Relaxed structures: Zn3PBrI2

In Zn3PBrI2, one Zn atom in 12 (site 3 of 3) was replaced by Ga, Ag or Cd. All runs used one cell of 28 atoms, in which the atoms and the lattice relaxed.

Zn3PBrI2 (Pm), relaxed in r2SCAN+D4:
{"group": "Pm", "cell": {"a": 6.834, "b": 4.072, "c": 7.059, "beta": 90.2}, "sites": [["Br", "1b", 0.891, 0.5, 0.7961], ["I", "1a", 0.3799, 0, 0.9385], ["I", "1b", 0.3758, 0.5, 0.4634], ["P", "1a", 0.8774, 0, 0.2992], ["Zn", "1a", 0.0018, 0, 0.9986], ["Zn", "1a", 0.5442, 0, 0.271], ["Zn", "1b", 0.9701, 0.5, 0.4196]]}

Ga substituting for Zn (site 3 of 3) in Zn3PBrI2 (Pm), 1 in 12, spin-polarized, relaxed in r2SCAN:
28
Lattice="-6.7964 0 -7.2215 6.9743 0 -7.2959 6.8854 -8.1362 -0.0372" pbc="T T T"
Zn 7.058 -8.122 -14.452
Zn 3.94 -4.054 -12.593
P -0.669 -0.043 -12.282
Zn 6.808 -6.102 -11.511
Zn -0.043 -2.097 -11.466
I 2.763 -6.102 -11.254
I 2.754 -2.033 -11.197
Br 6.29 -6.102 -8.811
Br -0.602 -2.102 -8.772
Br 6.283 -1.966 -8.809
I 2.658 -8.121 -7.694
I 2.658 -4.084 -7.694
I 9.593 -4.05 -7.724
I 2.708 -0.018 -7.687
Zn 6.991 -4.032 -7.396
Zn 0.106 -0.036 -7.359
Zn 0.083 -4.082 -7.156
Zn 3.795 -4.067 -5.36
P 6.096 -4.063 -5.278
Zn -3.09 -0.001 -5.323
Zn 3.851 -0.014 -5.335
P -0.789 -0.005 -5.241
P -0.758 -4.025 -5.023
Ga 6.656 -6.102 -4.178
Zn -0.132 -1.972 -4.208
I 2.688 -6.102 -3.935
I 2.665 -2.035 -3.938
Br 5.97 -6.102 -1.125

Ga substituting for Zn (site 3 of 3) in Zn3PBrI2 (Pm), 1 in 12, spin-polarized, relaxed in PBEsol:
28
Lattice="-6.7432 0 -7.1138 6.8839 0 -7.1536 6.8135 -8.0771 -0.0199" pbc="T T T"
Zn 0.149 0 -14.194
Zn 3.854 -4.026 -12.372
P -0.693 -0.039 -12.072
Zn 6.721 -6.058 -11.274
Zn -0.069 -2.074 -11.229
I 2.69 -6.058 -11.033
I 2.691 -2.02 -10.98
Br 6.185 -6.058 -8.642
Br -0.633 -2.082 -8.627
Br 6.18 -1.956 -8.646
I 2.632 -8.064 -7.595
I 2.632 -4.052 -7.595
I 9.493 -4.028 -7.607
I 2.679 -0.01 -7.587
Zn 6.915 -4.018 -7.247
Zn 0.101 -0.021 -7.227
Zn 0.079 -4.039 -7.06
Zn 3.727 -4.034 -5.258
Zn -3.086 -0.005 -5.238
Zn 3.784 -0.013 -5.238
P 6.017 -4.028 -5.143
P -0.797 -0.01 -5.123
P -0.763 -4 -4.938
Zn -0.139 -1.965 -4.095
Ga 6.569 -6.058 -4.031
I 2.638 -6.058 -3.845
I 2.621 -2.018 -3.846
Br 5.924 -6.058 -1.171

Ga substituting for Zn (site 3 of 3) in Zn3PBrI2 (Pm), 1 in 12, spin-polarized, relaxed in r2SCAN+D4:
28
Lattice="-6.7401 0 -7.1561 6.9334 0 -7.2459 6.8368 -8.1009 -0.0449" pbc="T T T"
Zn 7.027 -8.088 -14.354
Zn 3.928 -4.037 -12.501
P -0.64 -0.044 -12.179
Zn 6.781 -6.076 -11.413
Zn -0.024 -2.09 -11.354
I 2.762 -6.076 -11.159
I 2.757 -2.024 -11.099
Br 6.223 -6.076 -8.753
Br 6.221 -1.954 -8.752
Br -0.616 -2.096 -8.707
I 2.657 -8.084 -7.659
I 2.657 -4.067 -7.659
I 9.539 -4.032 -7.696
I 2.702 -0.019 -7.651
Zn 6.948 -4.017 -7.352
Zn 0.111 -0.033 -7.307
Zn 0.093 -4.063 -7.108
Zn 3.775 -4.051 -5.321
Zn -3.062 0 -5.276
Zn 3.831 -0.014 -5.3
P 6.068 -4.047 -5.236
P -0.769 -0.003 -5.191
P -0.737 -4.006 -4.978
Zn -0.121 -1.961 -4.153
Ga 6.619 -6.076 -4.132
I 2.68 -6.076 -3.891
I 2.66 -2.026 -3.898
Br 5.9 -6.076 -1.129

Ag substituting for Zn (site 3 of 3) in Zn3PBrI2 (Pm), 1 in 12, relaxed in r2SCAN:
28
Lattice="-6.9017 0 -7.2357 6.9721 0 -7.2064 6.9369 -8.0569 0.0146" pbc="T T T"
Zn 6.999 -8.043 -14.414
Zn 3.855 -4.033 -12.465
P -0.792 -0.034 -12.298
Zn 6.807 -6.043 -11.411
Zn -0.133 -2.069 -11.412
I 2.637 -2.022 -11.085
I 2.847 -6.043 -11
Br 6.285 -6.043 -8.725
Br -0.684 -2.046 -8.747
Br 6.253 -1.983 -8.732
I 2.621 -4.024 -7.627
I 9.589 -4.026 -7.566
I -4.316 -0.004 -7.641
I 2.652 -0.002 -7.581
Zn 6.973 -4.011 -7.258
Zn 0.036 -0.018 -7.272
Zn 0.027 -4.042 -7.207
Zn 3.753 -4.013 -5.289
Zn -3.183 -0.015 -5.303
Zn 10.757 -8.052 -5.229
P 6.036 -4.025 -5.169
P -0.901 -0.004 -5.184
P -0.827 -3.995 -5.077
Zn -0.169 -1.959 -4.191
Ag 6.908 -6.043 -4.128
I 2.619 -6.043 -3.881
I 2.601 -2.006 -3.864
Br 6.138 -6.043 -1.312

Ag substituting for Zn (site 3 of 3) in Zn3PBrI2 (Pm), 1 in 12, relaxed in PBEsol:
28
Lattice="-6.8334 0 -7.136 6.904 0 -7.1079 6.8687 -7.9629 0.014" pbc="T T T"
Zn 3.804 -3.986 -12.302
P -0.784 -0.036 -12.125
Zn 6.752 -5.972 -11.224
Zn -0.122 -2.053 -11.23
I 2.612 -2 -10.915
I 2.815 -5.972 -10.827
Br 6.201 -5.972 -8.615
Br -0.695 -2.022 -8.632
Br 6.174 -1.96 -8.618
I 2.604 -3.977 -7.554
I -4.264 -0.004 -7.568
I 9.503 -7.96 -7.499
I 9.503 -3.985 -7.499
Zn 6.912 -3.963 -7.162
Zn 0.044 -0.018 -7.176
Zn 0.035 -7.948 -7.12
Zn 0.035 -3.996 -7.12
Zn 10.638 -7.959 -5.166
Zn 3.707 -3.967 -5.218
Zn -3.162 -0.014 -5.232
P 5.981 -7.947 -5.083
P 5.981 -3.997 -5.083
P -0.82 -3.946 -5.003
Zn -0.157 -1.928 -4.108
Ag 6.871 -5.972 -4.043
I 2.589 -5.972 -3.804
I 2.577 -1.981 -3.793
Br 6.062 -5.972 -1.32

Ag substituting for Zn (site 3 of 3) in Zn3PBrI2 (Pm), 1 in 12, relaxed in r2SCAN+D4:
28
Lattice="-6.8507 0 -7.1819 6.9321 0 -7.1638 6.8914 -8.0167 0.009" pbc="T T T"
Zn 6.965 -8.005 -14.332
Zn 3.84 -4.014 -12.39
P -0.768 -0.034 -12.214
Zn 6.777 -6.013 -11.324
Zn -0.12 -2.06 -11.322
I 2.637 -2.015 -11.002
I 2.846 -6.013 -10.921
Br 6.225 -6.013 -8.679
Br -0.698 -2.036 -8.693
Br 6.193 -1.972 -8.684
I 2.618 -4.005 -7.591
I -4.274 -0.003 -7.6
I 9.538 -8.011 -7.544
I 9.538 -4.014 -7.544
Zn 0.033 -4.02 -7.168
Zn 6.933 -3.99 -7.222
Zn 0.041 -0.019 -7.231
Zn 3.732 -3.994 -5.252
Zn -3.16 -0.014 -5.261
Zn 10.691 -8.011 -5.208
P 6.007 -4.007 -5.136
P -0.884 -0.002 -5.146
P -0.809 -3.975 -5.041
Ag 6.869 -6.013 -4.086
Zn -0.161 -1.948 -4.149
I 2.612 -6.013 -3.835
I 2.596 -1.993 -3.83
Br 6.072 -6.013 -1.314

Cd substituting for Zn (site 3 of 3) in Zn3PBrI2 (Pm), 1 in 12, relaxed in r2SCAN:
28
Lattice="-6.8771 0 -7.151 6.9478 0 -7.1223 6.9125 -8.2788 0.0144" pbc="T T T"
Zn 0.086 -0.012 -14.238
Zn 3.844 -4.136 -12.331
P 6.128 -8.262 -12.104
Zn 6.758 -6.209 -11.268
Zn -0.161 -2.03 -11.288
I 2.633 -2.082 -10.989
I 2.78 -6.209 -10.936
Br 6.272 -6.209 -8.56
Br -0.673 -2.098 -8.606
Br 6.239 -2.041 -8.591
I 2.629 -4.133 -7.57
I -4.284 -0.007 -7.584
I 9.568 -8.275 -7.524
I 9.568 -4.143 -7.524
Zn 6.962 -4.094 -7.153
Zn 0.05 -0.045 -7.167
Zn 0.05 -4.128 -7.102
Zn 3.76 -4.091 -5.225
Zn -3.152 -0.048 -5.239
Zn 3.808 -0.003 -5.194
P 6.041 -4.017 -5.06
P -0.872 -0.122 -5.074
P -0.82 -4.156 -4.981
Zn -0.197 -2.109 -4.151
Cd 6.704 -6.209 -4.104
I 2.636 -6.209 -3.889
I 2.598 -2.058 -3.853
Br 6.141 -6.209 -1.299

Cd substituting for Zn (site 3 of 3) in Zn3PBrI2 (Pm), 1 in 12, relaxed in PBEsol:
28
Lattice="-6.8063 0 -7.0494 6.8772 0 -7.0221 6.8418 -8.202 0.0137" pbc="T T T"
Zn 0.09 -0.007 -14.046
Zn 3.792 -4.097 -12.159
P 6.067 -8.188 -11.922
Zn 6.701 -6.152 -11.081
Zn -0.143 -2.014 -11.095
I 2.755 -6.152 -10.759
I 2.608 -2.062 -10.814
Br -0.683 -2.081 -8.492
Br 6.159 -2.02 -8.478
Br 6.194 -6.152 -8.448
I 9.481 -8.198 -7.452
I 2.61 -4.095 -7.498
I 9.481 -4.105 -7.452
I -4.232 -0.006 -7.511
Zn 6.901 -4.057 -7.063
Zn 0.059 -0.044 -7.076
Zn 0.055 -4.094 -7.011
Zn 3.707 -4.058 -5.154
Zn -3.135 -0.043 -5.168
Zn 3.757 -0.004 -5.123
P 5.979 -3.982 -4.981
P -0.863 -0.119 -4.995
P -0.81 -4.115 -4.9
Zn -0.178 -2.087 -4.059
Cd 6.655 -6.152 -4.042
I 2.605 -6.152 -3.817
I 2.573 -2.039 -3.779
Br 6.054 -6.152 -1.286

Cd substituting for Zn (site 3 of 3) in Zn3PBrI2 (Pm), 1 in 12, relaxed in r2SCAN+D4:
28
Lattice="-6.8267 0 -7.0988 6.9029 0 -7.0761 6.8648 -8.2444 0.0114" pbc="T T T"
Zn 0.091 -0.011 -14.147
Zn 3.822 -4.118 -12.249
P 6.099 -8.229 -12.018
Zn 6.721 -6.183 -11.18
Zn -0.149 -2.022 -11.19
I 2.771 -6.183 -10.853
I 2.626 -2.074 -10.902
Br -0.692 -2.091 -8.551
Br 6.208 -6.183 -8.505
Br 6.173 -2.031 -8.54
I 9.514 -8.242 -7.497
I 2.622 -4.117 -7.537
I 9.514 -4.124 -7.497
I -4.243 -0.005 -7.549
Zn 0.052 -4.111 -7.06
Zn 6.918 -4.078 -7.115
Zn 0.053 -0.044 -7.127
Zn 3.734 -4.076 -5.19
Zn -3.13 -0.046 -5.202
Zn 3.784 -0.004 -5.161
P 6.008 -3.999 -5.025
P -0.857 -0.124 -5.036
P -0.804 -4.137 -4.941
Cd 6.663 -6.183 -4.071
Zn -0.187 -2.1 -4.103
I 2.626 -6.183 -3.85
I 2.588 -2.049 -3.814
Br 6.071 -6.183 -1.292
